Relaxed structures from a DFT study of interstitial B at the 90° Shockley partial in Si (Fd-3m)

They can include metastable forms and reference structures, such as a clean host or a free molecule. Learned potentials proposed many of the starting structures, and made any amorphous part.

The defect in the dipole's cell (BSi576, charge -3), relaxed in r2SCAN with forces of up to 0.11 eV/Å left:
577
Lattice="18.8602 -18.9094 0.0129 21.0645 18.9094 -0.0214 0 0 15.3992" pbc="T T T"
Si 19.63 -16.148 0.01
Si 21.819 -15.342 0.014
Si 21.729 -12.983 0.01
Si 23.915 -12.149 0.011
Si 17.239 -9.857 0.005
Si 23.893 -9.804 0.009
Si 19.466 -9.058 0.008
Si 19.506 -6.697 0.01
Si 26.129 -6.673 0.007
Si 15.055 -5.912 0.002
Si 21.733 -5.894 0.011
Si 28.343 -5.906 0.032
Si 15.165 -3.547 0.005
Si 21.846 -3.537 0.011
Si 3.684 -2.751 0.013
Si 17.432 -2.763 0.007
Si 24.079 -2.732 0.007
Si 17.746 -0.417 0.015
Si 24.357 -0.386 -0.003
Si 1.085 0.4 0.019
Si 19.975 0.4 0
Si 20.264 2.746 0.009
Si 26.936 2.733 0.007
Si 7.338 2.797 -0.001
Si 13.75 2.884 0.018
Si 29.248 3.394 -0.006
Si 15.962 3.591 0.008
Si 22.502 3.555 0.007
Si 29.331 5.795 -0.009
Si 16.021 5.926 0.009
Si 22.619 5.911 0.003
Si 18.232 6.699 0.003
Si 24.856 6.695 0.002
Si 18.254 9.045 0.003
Si 11.64 9.067 -0.007
Si 24.893 9.058 -0.003
Si 13.851 9.82 0.023
Si 20.459 9.847 -0.004
Si 27.127 9.838 0
Si 20.426 12.202 -0.007
Si 27.106 12.212 -0.008
Si 16.033 12.913 -0.01
Si 22.633 13 -0.011
Si 22.541 15.358 -0.013
Si 18.122 16.12 -0.008
Si 28.404 -3.558 0.055
Si 3.351 -0.392 0.073
Si 7.633 0.433 0.068
Si 13.83 12.152 0.053
Si 30.631 -2.891 0.203
Si 13.355 0.6 0.264
Si 31.232 -0.747 1
Si 11.142 0.613 1.257
Si 11.725 -3.437 1.802
Si 33.453 -0.68 1.773
Si 10.579 2.866 1.759
Si 16.289 -16.158 1.913
Si 18.495 -15.351 1.929
Si 18.402 -12.995 1.927
Si 25.018 -12.95 1.922
Si 13.87 -12.275 1.922
Si 20.612 -12.197 1.931
Si 13.876 -9.882 1.918
Si 20.582 -9.841 1.93
Si 27.18 -9.809 1.909
Si 9.423 -9.055 1.924
Si 16.113 -9.075 1.932
Si 29.401 -9.09 1.931
Si 22.791 -9.034 1.935
Si 29.4 -6.769 1.941
Si 16.156 -6.699 1.937
Si 22.821 -6.683 1.936
Si 9.435 -6.649 1.919
Si 18.399 -5.911 1.937
Si 25.037 -5.895 1.932
Si 11.682 -5.837 1.862
Si 18.511 -3.551 1.942
Si 4.84 -3.526 1.941
Si 25.124 -3.542 1.936
Si 14.055 -2.712 1.908
Si 20.756 -2.747 1.935
Si 21.01 -0.396 1.94
Si 27.557 -0.416 1.915
Si 23.254 0.415 1.911
Si 37.722 0.397 1.902
Si 16.976 2.744 1.938
Si 4.071 2.767 1.929
Si 23.589 2.759 1.936
Si 32.696 3.35 1.899
Si 19.197 3.542 1.936
Si 25.861 3.533 1.943
Si 6.223 3.615 1.904
Si 12.716 3.723 1.923
Si 32.698 5.771 1.898
Si 19.304 5.894 1.93
Si 25.967 5.896 1.93
Si 12.736 6.032 1.932
Si 28.233 6.627 1.93
Si 14.955 6.726 1.934
Si 21.523 6.702 1.927
Si 8.337 6.776 1.863
Si 28.26 9.026 1.919
Si 14.957 9.053 1.943
Si 21.559 9.06 1.924
Si 17.16 9.829 1.931
Si 23.781 9.857 1.92
Si 17.128 12.169 1.93
Si 23.759 12.22 1.918
Si 19.317 12.98 1.922
Si 25.982 13.018 1.916
Si 19.227 15.328 1.916
Si 21.406 16.146 1.912
Si 21.091 18.505 1.916
Si 31.609 -6.049 2.035
Si 33.803 -2.974 1.958
Si 27.341 -2.773 1.97
Si 7.065 -2.701 1.951
Si 14.54 -0.386 2.008
Si 4.481 0.421 1.995
Si 16.754 0.392 1.964
Si 30.342 2.631 1.978
Si 31.616 -3.733 2.114
Si 6.795 -0.334 2.103
Si 29.747 0.342 2.368
Si 11.245 -0.348 3.464
Si 10.666 -2.654 3.749
Si 34.355 0.334 3.705
Si 9.468 3.687 3.694
Si 15.049 -13.019 3.844
Si 10.539 -9.88 3.847
Si 26.08 -9.058 3.843
Si 12.765 -9.042 3.835
Si 12.788 -6.645 3.817
Si 8.319 -3.39 3.848
Si 24.276 -0.39 3.847
Si 36.632 -0.423 3.796
Si 1.105 0.409 3.842
Si 26.497 0.38 3.823
Si 33.976 2.691 3.8
Si 13.692 2.775 3.83
Si 36.196 3.525 3.819
Si 9.445 6.013 3.766
Si 31.593 6.626 3.83
Si 24.861 6.711 3.847
Si 24.906 9.079 3.843
Si 20.449 9.837 3.85
Si 27.146 9.87 3.835
Si 20.421 12.191 3.847
Si 27.149 12.259 3.834
Si 22.624 12.993 3.841
Si 22.529 15.348 3.836
Si 18.133 16.132 3.844
Si 19.631 -16.144 3.857
Si 21.819 -15.338 3.863
Si 21.722 -12.987 3.858
Si 17.272 -12.218 3.853
Si 23.916 -12.186 3.856
Si 17.248 -9.854 3.853
Si 23.879 -9.842 3.857
Si 19.472 -9.06 3.856
Si 19.508 -6.7 3.858
Si 26.083 -6.729 3.857
Si 28.301 -6.03 3.862
Si 15.045 -5.881 3.86
Si 21.73 -5.897 3.86
Si 8.325 -5.805 3.853
Si 28.322 -3.721 3.872
Si 34.857 -3.659 3.904
Si 15.126 -3.507 3.87
Si 21.834 -3.542 3.86
Si 3.663 -2.756 3.857
Si 17.412 -2.751 3.87
Si 24.058 -2.745 3.859
Si 3.338 -0.397 3.865
Si 17.715 -0.404 3.934
Si 13.443 0.416 3.902
Si 19.967 0.398 3.895
Si 20.265 2.745 3.864
Si 26.963 2.713 3.876
Si 7.293 2.898 3.856
Si 29.301 3.431 3.931
Si 15.91 3.541 3.858
Si 22.501 3.557 3.857
Si 29.34 5.828 3.885
Si 15.999 5.892 3.859
Si 22.623 5.915 3.851
Si 18.214 6.676 3.854
Si 11.642 6.77 3.855
Si 18.245 9.024 3.852
Si 11.636 9.091 3.863
Si 13.864 9.788 3.884
Si 13.857 12.104 3.918
Si 16.039 12.917 3.875
Si 30.466 -2.875 4.017
Si 7.707 0.608 4.121
Si 29.87 -0.627 4.536
Si 9.913 0.607 5.122
Si 27.678 -0.595 5.578
Si 10.446 2.854 5.627
Si 11.717 -3.443 5.736
Si 33.461 -0.439 5.687
Si 37.727 0.397 5.718
Si 8.35 6.755 5.717
Si 21.122 18.513 5.749
Si 16.29 -16.157 5.776
Si 18.497 -15.356 5.786
Si 18.401 -12.997 5.784
Si 25.014 -12.937 5.797
Si 13.926 -12.214 5.77
Si 20.61 -12.204 5.786
Si 13.903 -9.839 5.762
Si 20.576 -9.848 5.786
Si 27.186 -9.819 5.765
Si 16.136 -9.055 5.777
Si 29.395 -9.061 5.799
Si 9.424 -9.047 5.773
Si 22.784 -9.05 5.783
Si 16.171 -6.689 5.777
Si 22.805 -6.702 5.788
Si 29.392 -6.738 5.809
Si 9.435 -6.649 5.775
Si 31.607 -6.021 5.836
Si 18.412 -5.908 5.784
Si 25.017 -5.928 5.784
Si 11.679 -5.839 5.756
Si 18.524 -3.552 5.786
Si 25.076 -3.591 5.79
Si 4.825 -3.539 5.772
Si 27.288 -2.884 5.781
Si 33.712 -2.81 5.774
Si 7.036 -2.703 5.766
Si 14.02 -2.705 5.82
Si 20.768 -2.746 5.79
Si 21.057 -0.399 5.804
Si 4.319 0.414 5.821
Si 23.285 0.418 5.792
Si 16.959 2.739 5.788
Si 30.618 2.689 5.835
Si 4.069 2.779 5.779
Si 23.59 2.764 5.781
Si 19.185 3.536 5.782
Si 25.856 3.546 5.776
Si 32.846 3.503 5.758
Si 6.228 3.637 5.799
Si 12.663 3.578 5.758
Si 12.702 5.925 5.768
Si 19.3 5.892 5.779
Si 25.963 5.91 5.771
Si 32.771 5.877 5.753
Si 14.923 6.674 5.788
Si 21.52 6.698 5.774
Si 28.214 6.686 5.775
Si 14.945 9.01 5.803
Si 21.558 9.055 5.773
Si 28.252 9.065 5.765
Si 17.154 9.793 5.782
Si 23.778 9.854 5.767
Si 17.137 12.13 5.783
Si 23.754 12.214 5.764
Si 19.316 12.98 5.773
Si 25.974 13.009 5.756
Si 19.236 15.337 5.769
Si 21.418 16.149 5.766
Si 31.585 -3.7 5.876
Si 6.53 -0.368 5.881
Si 16.591 0.399 5.858
Si 14.274 -0.346 5.951
Si 31.279 0.384 6.051
Si 9.819 -0.371 7.31
Si 10.419 -2.68 7.593
Si 26.753 0.354 7.589
Si 34.517 0.366 7.6
Si 9.463 3.68 7.588
Si 9.437 6.005 7.645
Si 19.627 -16.146 7.718
Si 21.817 -15.342 7.718
Si 15.055 -13.003 7.705
Si 21.727 -12.984 7.714
Si 17.277 -12.206 7.711
Si 23.913 -12.152 7.714
Si 10.541 -9.866 7.701
Si 17.25 -9.841 7.71
Si 23.889 -9.808 7.712
Si 12.775 -9.059 7.69
Si 19.475 -9.05 7.712
Si 26.098 -9.023 7.691
Si 12.81 -6.676 7.67
Si 19.51 -6.69 7.715
Si 26.12 -6.681 7.71
Si 8.264 -5.879 7.7
Si 15.062 -5.903 7.705
Si 21.737 -5.891 7.716
Si 28.337 -5.919 7.732
Si 28.382 -3.573 7.738
Si 34.822 -3.645 7.673
Si 8.195 -3.505 7.693
Si 15.17 -3.541 7.709
Si 21.846 -3.533 7.721
Si 17.438 -2.76 7.713
Si 3.688 -2.75 7.717
Si 24.081 -2.735 7.718
Si 17.752 -0.415 7.723
Si 24.438 -0.392 7.663
Si 36.727 -0.413 7.66
Si 1.086 0.402 7.738
Si 19.985 0.399 7.715
Si 20.26 2.746 7.706
Si 27.003 2.717 7.66
Si 33.996 2.702 7.694
Si 7.336 2.798 7.701
Si 13.748 2.884 7.72
Si 29.309 3.467 7.683
Si 36.208 3.541 7.694
Si 15.959 3.589 7.713
Si 22.494 3.557 7.7
Si 16.02 5.924 7.715
Si 22.616 5.912 7.699
Si 29.344 5.857 7.679
Si 31.596 6.646 7.676
Si 11.643 6.746 7.689
Si 18.232 6.696 7.707
Si 24.851 6.703 7.693
Si 18.256 9.039 7.709
Si 11.637 9.072 7.701
Si 24.891 9.066 7.692
Si 13.854 9.809 7.722
Si 20.459 9.848 7.699
Si 27.121 9.858 7.687
Si 13.835 12.138 7.748
Si 20.429 12.203 7.698
Si 27.104 12.226 7.685
Si 16.028 12.928 7.686
Si 22.635 13.003 7.693
Si 22.545 15.36 7.694
Si 18.114 16.131 7.681
Si 30.607 -2.875 7.825
Si 3.352 -0.391 7.783
Si 7.633 0.433 7.77
Si 13.352 0.6 7.966
Si 31.18 -0.618 8.17
Si 11.14 0.614 8.958
Si 33.316 -0.625 9.334
Si 11.725 -3.434 9.504
Si 10.578 2.867 9.46
Si 16.293 -16.155 9.642
Si 18.499 -15.349 9.643
Si 18.403 -12.992 9.638
Si 25.018 -12.947 9.625
Si 13.879 -12.262 9.629
Si 20.614 -12.193 9.637
Si 13.882 -9.871 9.623
Si 20.587 -9.836 9.636
Si 27.18 -9.802 9.615
Si 16.119 -9.068 9.637
Si 29.396 -9.071 9.639
Si 9.424 -9.043 9.629
Si 22.797 -9.026 9.639
Si 16.161 -6.693 9.641
Si 22.833 -6.673 9.641
Si 9.436 -6.642 9.622
Si 18.406 -5.906 9.642
Si 25.051 -5.879 9.638
Si 11.683 -5.833 9.565
Si 4.842 -3.526 9.645
Si 18.522 -3.545 9.649
Si 25.154 -3.523 9.645
Si 33.764 -2.907 9.609
Si 14.056 -2.711 9.61
Si 20.772 -2.742 9.647
Si 21.067 -0.394 9.636
Si 27.65 -0.388 9.629
Si 23.34 0.407 9.604
Si 37.687 0.395 9.624
Si 16.977 2.743 9.641
Si 4.07 2.768 9.633
Si 23.601 2.758 9.609
Si 32.707 3.393 9.605
Si 19.199 3.541 9.636
Si 25.869 3.526 9.589
Si 6.223 3.618 9.606
Si 12.715 3.724 9.624
Si 32.705 5.802 9.601
Si 19.306 5.893 9.631
Si 25.971 5.896 9.602
Si 12.735 6.033 9.634
Si 14.953 6.73 9.638
Si 21.524 6.702 9.626
Si 28.221 6.679 9.606
Si 8.337 6.782 9.566
Si 14.955 9.058 9.649
Si 21.561 9.059 9.624
Si 28.252 9.061 9.604
Si 17.158 9.834 9.628
Si 23.783 9.857 9.619
Si 17.123 12.175 9.624
Si 23.761 12.22 9.619
Si 19.311 12.987 9.621
Si 25.984 13.018 9.618
Si 19.213 15.339 9.612
Si 21.397 16.147 9.613
Si 21.068 18.505 9.629
Si 29.391 -6.745 9.656
Si 31.601 -6.03 9.704
Si 7.066 -2.701 9.653
Si 27.379 -2.743 9.67
Si 14.54 -0.386 9.709
Si 4.482 0.422 9.701
Si 16.753 0.392 9.667
Si 29.882 0.392 9.743
Si 30.355 2.712 9.656
Si 31.602 -3.715 9.75
Si 6.796 -0.334 9.806
Si 11.244 -0.348 11.164
Si 34.175 0.301 11.377
Si 9.469 3.689 11.395
Si 12.761 -9.046 11.54
Si 26.092 -9.029 11.547
Si 12.787 -6.648 11.521
Si 8.319 -3.39 11.55
Si 10.665 -2.654 11.451
Si 36.523 -0.423 11.491
Si 1.095 0.408 11.546
Si 33.906 2.663 11.524
Si 13.694 2.775 11.529
Si 26.932 2.755 11.536
Si 36.15 3.495 11.537
Si 22.515 3.551 11.544
Si 22.629 5.91 11.545
Si 29.317 5.887 11.542
Si 9.447 6.015 11.466
Si 31.581 6.624 11.534
Si 24.868 6.7 11.535
Si 18.244 9.028 11.549
Si 24.91 9.071 11.538
Si 20.45 9.838 11.548
Si 27.147 9.868 11.54
Si 20.418 12.193 11.544
Si 27.149 12.257 11.538
Si 22.623 12.991 11.541
Si 22.523 15.347 11.536
Si 18.107 16.144 11.534
Si 19.633 -16.143 11.566
Si 21.822 -15.334 11.568
Si 15.027 -13.044 11.554
Si 21.727 -12.981 11.561
Si 17.254 -12.23 11.559
Si 23.921 -12.174 11.559
Si 10.537 -9.884 11.551
Si 17.243 -9.863 11.558
Si 23.892 -9.825 11.56
Si 19.471 -9.06 11.56
Si 19.516 -6.698 11.562
Si 26.11 -6.69 11.565
Si 15.043 -5.883 11.563
Si 21.743 -5.887 11.565
Si 28.32 -5.945 11.579
Si 8.324 -5.806 11.556
Si 28.382 -3.612 11.598
Si 34.824 -3.634 11.564
Si 15.126 -3.508 11.571
Si 21.867 -3.531 11.568
Si 3.659 -2.759 11.559
Si 17.413 -2.751 11.57
Si 24.102 -2.723 11.574
Si 3.331 -0.399 11.568
Si 17.727 -0.406 11.627
Si 24.374 -0.374 11.558
Si 13.441 0.416 11.6
Si 19.987 0.396 11.58
Si 26.618 0.412 11.571
Si 20.276 2.744 11.557
Si 7.295 2.899 11.557
Si 15.912 3.543 11.559
Si 29.215 3.527 11.56
Si 16 5.895 11.56
Si 18.216 6.679 11.552
Si 11.642 6.776 11.554
Si 11.634 9.098 11.563
Si 13.856 9.816 11.581
Si 13.838 12.14 11.612
Si 16.024 12.938 11.555
Si 30.564 -2.826 11.672
Si 30.45 -0.508 11.775
Si 7.711 0.609 11.822
Si 9.915 0.608 12.823
B 29.693 0.474 13.285
Si 10.449 2.854 13.326
Si 11.715 -3.445 13.435
Si 33.345 -0.507 13.418
Si 37.674 0.381 13.405
Si 30.25 2.475 13.427
Si 32.613 3.292 13.441
Si 32.689 5.738 13.445
Si 8.352 6.761 13.416
Si 21.09 18.51 13.44
Si 16.27 -16.17 13.479
Si 18.482 -15.361 13.487
Si 18.397 -13 13.484
Si 25.018 -12.934 13.495
Si 13.855 -12.287 13.471
Si 20.61 -12.197 13.486
Si 13.873 -9.891 13.462
Si 20.586 -9.836 13.485
Si 27.19 -9.813 13.463
Si 9.421 -9.056 13.477
Si 16.11 -9.082 13.477
Si 22.799 -9.023 13.483
Si 29.396 -9.049 13.497
Si 9.434 -6.655 13.477
Si 16.16 -6.709 13.476
Si 22.842 -6.666 13.489
Si 29.393 -6.723 13.509
Si 31.597 -5.986 13.546
Si 18.403 -5.918 13.482
Si 25.06 -5.856 13.487
Si 11.676 -5.842 13.457
Si 18.523 -3.559 13.482
Si 4.824 -3.545 13.473
Si 25.196 -3.496 13.498
Si 33.741 -2.836 13.485
Si 7.035 -2.705 13.465
Si 14.018 -2.706 13.519
Si 20.769 -2.747 13.484
Si 27.425 -2.679 13.512
Si 21.063 -0.4 13.491
Si 27.836 -0.311 13.454
Si 4.323 0.414 13.516
Si 16.593 0.399 13.549
Si 23.293 0.417 13.476
Si 16.966 2.738 13.486
Si 4.074 2.779 13.479
Si 23.589 2.765 13.48
Si 19.195 3.536 13.478
Si 25.848 3.549 13.475
Si 6.232 3.639 13.499
Si 12.665 3.578 13.455
Si 12.705 5.926 13.464
Si 19.304 5.893 13.476
Si 25.96 5.909 13.472
Si 14.921 6.685 13.484
Si 21.526 6.694 13.471
Si 28.215 6.669 13.481
Si 14.939 9.025 13.498
Si 21.56 9.052 13.47
Si 28.251 9.051 13.472
Si 17.15 9.803 13.474
Si 23.782 9.844 13.466
Si 17.126 12.142 13.467
Si 23.754 12.207 13.462
Si 19.309 12.982 13.467
Si 25.975 13.001 13.461
Si 19.219 15.339 13.459
Si 21.405 16.148 13.461
Si 31.596 -3.658 13.598
Si 6.532 -0.37 13.578
Si 14.275 -0.346 13.647
Si 31.32 0.249 14.345
Si 9.82 -0.372 15.009
Si 10.417 -2.682 15.292
Si 34.484 0.3 15.31
Si 26.616 0.39 15.345
Si 9.465 3.679 15.286
Si 9.439 6.004 15.341
Si 15.028 -13.036 15.395
Si 17.254 -12.224 15.405
Si 10.533 -9.901 15.397
Si 12.762 -9.077 15.385
Si 26.101 -9.017 15.388
Si 12.805 -6.69 15.367
Si 8.263 -5.883 15.4
Si 34.838 -3.67 15.389
Si 8.194 -3.508 15.392
Si 36.713 -0.43 15.367
Si 33.913 2.623 15.359
Si 36.141 3.504 15.376
Si 31.577 6.599 15.37
Si 11.646 6.743 15.383
